Relaxed structures from a DFT study of these cases:
- triethylaluminium adsorbed on amorphous Si3N4 with 4.3 NH2 and 4.3 NH per nm²
- the reaction N-H* + AlEt3 → N-AlEt2* + C2H6 (AlEt3 = triethylaluminium) on amorphous Si3N4 with 4.3 NH2 and 4.3 NH per nm²

They can include metastable forms and reference structures, such as a clean host or a free molecule. Learned potentials proposed many of the starting structures, and made any amorphous part.

A slab (AlC4H37N46Si31), relaxed in r2SCAN+rVV10 with the first 39 atoms held:
119
Lattice="10.7284 0 0 0.5929 10.8538 0 0 0 30" pbc="T T F"
H 2.188 4.547 6
H 5.754 2.33 6.18
H 10.494 4.26 6.169
H 3.997 7.335 6.398
H 6.981 8.052 6.418
H 3.483 2.948 6.589
H 6.258 10.457 6.727
H 5.228 4.858 6.786
Si 1.007 4.578 6.898
H 1.956 8.568 7.009
H 10.335 1.802 7.178
N 3.734 6.919 7.282
Si 5.192 1.868 7.478
N 3.711 2.662 7.536
N 8.811 6.255 7.483
H 2.967 10.382 7.474
N 5.474 0.144 7.553
H 8.732 0.884 7.606
H 11.187 8.916 7.608
N 0.959 6.191 7.706
Si 7.428 7.49 7.714
N 8.138 0.096 7.828
Si 4.791 5.75 7.882
Si 2.231 7.385 7.867
N 10.335 8.554 8.019
N 1.193 3.546 8.276
Si 10.277 6.88 8.401
N 3.258 10.443 8.433
Si 10.619 2.415 8.501
N 6.178 6.616 8.522
Si 6.696 0.455 8.708
N 6.376 2.136 8.84
Si 2.89 3.427 8.774
Si 9.291 9.658 8.783
Si 8.696 4.95 8.914
N 7.897 8.588 8.904
N 9.094 3.269 8.985
N 3.942 4.813 9.137
N 2.371 7.853 9.543
Si 2.266 0.794 9.617
N 0.545 1.139 9.554
Si 3.489 9.259 9.626
Si 7.495 3.03 9.838
N 9.799 5.957 9.783
N 7.275 4.742 9.894
N 3.074 2.264 10.002
N 4.981 8.622 10
Si 6.639 8.918 10.041
Si 6.425 6.201 10.218
N 7.101 10.533 10.342
N 9.646 10.536 10.308
Si 3.923 5.093 10.824
N 3.436 10.556 10.806
Si 10.532 0.273 10.888
Si 1.966 7.069 11.102
N 7.029 7.594 11.11
N 5.013 6.283 11.246
N 2.311 5.347 11.312
Si 10.038 5.747 11.444
N 7.784 2.46 11.459
Si 8.427 10.352 11.503
Si 3.652 2.456 11.626
N 4.65 3.787 11.584
Si 4.709 7.944 11.619
N 0.981 9.681 11.576
N 11.101 7.074 11.712
N 10.514 4.107 11.815
N 4.74 1.274 12.244
N 3.034 7.991 12.154
N 10.495 1.355 12.262
Si 9.43 2.765 12.276
N 8.97 8.876 12.347
Si 4.383 10.709 12.264
Si 1.43 4.274 12.416
Si 10.642 8.586 12.387
Si 6.447 1.778 12.541
H 5.116 4.013 12.457
N 8.738 6.037 12.521
Si 7.934 7.526 12.545
N 2.236 2.725 12.601
N 5.255 9.277 12.598
Si 2.146 9.387 12.82
N 7.378 0.39 12.896
Si 1.279 1.416 13.231
H 8.589 5.335 13.238
N 2.945 10.843 13.308
H 5.829 9.143 13.424
H 7.85 10.67 13.718
N 6.188 2.868 13.835
N 0.852 8.845 13.844
N 9.012 3.166 13.918
H 4.58 5.784 13.94
N 1.292 5.022 13.958
N 7.098 7.711 14.052
H 6.886 3.499 14.195
H 0.325 5.016 14.269
H 6.412 7.011 14.307
H 8.469 2.43 14.36
H 5.36 2.789 14.402
H 9.886 3.178 14.448
H 0.865 8.318 14.702
N 0.767 1.834 14.827
H 7.719 7.858 14.838
C 4.231 6.178 14.902
H 4.51 7.239 14.917
Al 2.278 6.103 14.973
H 0.203 1.119 15.272
H 1.53 2.075 15.447
H 10.049 7.051 15.597
H 6.003 5.467 16.02
H 4.621 4.386 16.106
C 4.907 5.442 16.071
H 10.267 5.541 16.455
C 10.508 6.607 16.487
C 1.299 6.834 16.523
H 1.522 7.897 16.683
H 4.625 5.875 17.034
H 1.713 6.344 17.416
H 9.997 7.026 17.359

A slab (AlC4H37N46Si31), relaxed in r2SCAN+rVV10 with the first 39 atoms held:
119
Lattice="10.7284 0 0 0.5929 10.8538 0 0 0 30" pbc="T T F"
H 2.188 4.547 6
H 5.754 2.33 6.18
H 10.494 4.26 6.169
H 3.997 7.335 6.398
H 6.981 8.052 6.418
H 3.483 2.948 6.589
H 6.258 10.457 6.727
H 5.228 4.858 6.786
Si 1.007 4.578 6.898
H 1.956 8.568 7.009
H 10.335 1.802 7.178
N 3.734 6.919 7.282
Si 5.192 1.868 7.478
N 3.711 2.662 7.536
N 8.811 6.255 7.483
H 2.967 10.382 7.474
N 5.474 0.144 7.553
H 8.732 0.884 7.606
H 11.187 8.916 7.608
N 0.959 6.191 7.706
Si 7.428 7.49 7.714
N 8.138 0.096 7.828
Si 4.791 5.75 7.882
Si 2.231 7.385 7.867
N 10.335 8.554 8.019
N 1.193 3.546 8.276
Si 10.277 6.88 8.401
N 3.258 10.443 8.433
Si 10.619 2.415 8.501
N 6.178 6.616 8.522
Si 6.696 0.455 8.708
N 6.376 2.136 8.84
Si 2.89 3.427 8.774
Si 9.291 9.658 8.783
Si 8.696 4.95 8.914
N 7.897 8.588 8.904
N 9.094 3.269 8.985
N 3.942 4.813 9.137
N 2.371 7.853 9.543
Si 2.258 0.795 9.621
N 0.534 1.13 9.557
Si 3.485 9.26 9.628
Si 7.497 3.028 9.844
N 9.794 5.965 9.781
N 7.275 4.74 9.892
N 3.063 2.265 10.012
N 4.98 8.63 9.995
Si 6.638 8.922 10.037
Si 6.426 6.198 10.216
N 7.102 10.534 10.345
N 9.646 10.507 10.324
Si 3.916 5.086 10.825
N 3.411 10.551 10.817
Si 10.517 0.284 10.903
Si 1.975 7.034 11.073
N 7.023 7.601 11.108
N 2.286 5.326 11.245
N 5.014 6.275 11.241
Si 10.03 5.739 11.436
N 7.79 2.462 11.466
Si 8.419 10.344 11.517
N 4.618 3.788 11.617
Si 4.716 7.936 11.606
Si 3.619 2.457 11.655
N 0.385 7.055 11.711
N 0.946 9.7 11.655
N 10.526 4.129 11.818
N 3.037 7.97 12.113
N 4.721 1.273 12.261
N 10.476 1.371 12.263
Si 9.449 2.791 12.282
Si 4.372 10.704 12.274
Si 10.624 8.548 12.37
N 8.961 8.865 12.393
H 5.083 4.016 12.491
Si 1.443 4.307 12.459
N 8.721 6.034 12.497
Si 6.443 1.782 12.551
N 2.197 2.712 12.631
Si 7.904 7.512 12.558
N 5.246 9.27 12.594
Si 2.175 9.329 12.8
N 7.368 0.387 12.902
H 8.583 5.35 13.23
Si 1.251 1.378 13.265
N 2.924 10.799 13.328
H 5.75 9.115 13.462
H 7.844 10.678 13.733
N 6.214 2.893 13.829
N 9.086 3.239 13.922
N 0.934 8.522 13.873
N 1.437 5.087 13.971
N 7.021 7.641 14.041
H 6.999 3.414 14.19
H 6.313 6.94 14.228
H 9.812 3.819 14.335
H 5.471 2.743 14.494
H 8.807 2.507 14.563
H 2.065 4.57 14.585
H 0.631 9.18 14.593
Al 1.225 6.749 14.843
N 0.763 1.456 14.904
H 7.612 7.714 14.861
H 3.743 7.072 15.113
H 0.195 2.212 15.249
H 9.432 6.481 15.223
H 1.477 1.21 15.575
C 2.91 7.11 15.831
C 10.268 6.688 15.906
H 2.887 9.295 15.915
H 10.035 7.657 16.372
H 3.104 6.285 16.531
H 10.542 4.622 16.557
C 2.958 8.44 16.596
C 10.303 5.601 16.989
H 3.878 8.578 17.175
H 2.124 8.527 17.301
H 9.36 5.489 17.535
H 0.351 5.807 17.731
